Relaxed structures from a DFT study of gaseous MoCl5(NH2); name: amidopentachloromolybdenum

They can include metastable forms and fragments. An ion may have rearranged or come apart. Learned potentials proposed many of the starting structures.

The neutral form of MoCl5(NH2) (5 Cl, 2 H, 1 Mo and 1 N atoms, singlet), relaxed in ωB97X-D3(BJ):
9
pbc="F F F"
Mo -0.344 0.193 -0.362
Cl 1.32 1.639 -0.963
Cl -2.278 0.431 -1.564
Cl -1.48 -1.487 0.735
Cl -1.154 1.924 0.877
Cl 0.349 -1.058 -2.132
N 0.94 -0.434 0.899
H 1.863 -0.024 0.953
H 0.784 -1.185 1.557

The cation of MoCl5(NH2) (5 Cl, 2 H, 1 Mo and 1 N atoms, charge +1, doublet), relaxed in ωB97X-D3(BJ):
9
pbc="F F F"
Mo 0.095 0.043 -0.112
Cl 1.383 -1.289 1.046
Cl -1.62 -3.291 0.243
Cl 0.556 0.387 -2.236
Cl -1.97 0.287 0.578
Cl -0.846 -2.255 -1.254
N 0.682 1.699 0.464
H 1.395 2.244 -0.017
H 0.326 2.175 1.29

The anion of MoCl5(NH2) (5 Cl, 2 H, 1 Mo and 1 N atoms, charge -1, doublet), relaxed in ωB97X-D3(BJ):
9
pbc="F F F"
Mo -0.351 0.13 -0.308
Cl 1.167 1.726 -1.104
Cl -2.099 0.79 -1.817
Cl -1.624 -1.563 0.692
Cl -1.274 1.703 1.142
Cl 0.298 -1.34 -1.994
N 1.029 -0.385 0.895
H 1.934 0.066 0.92
H 0.919 -1.128 1.573
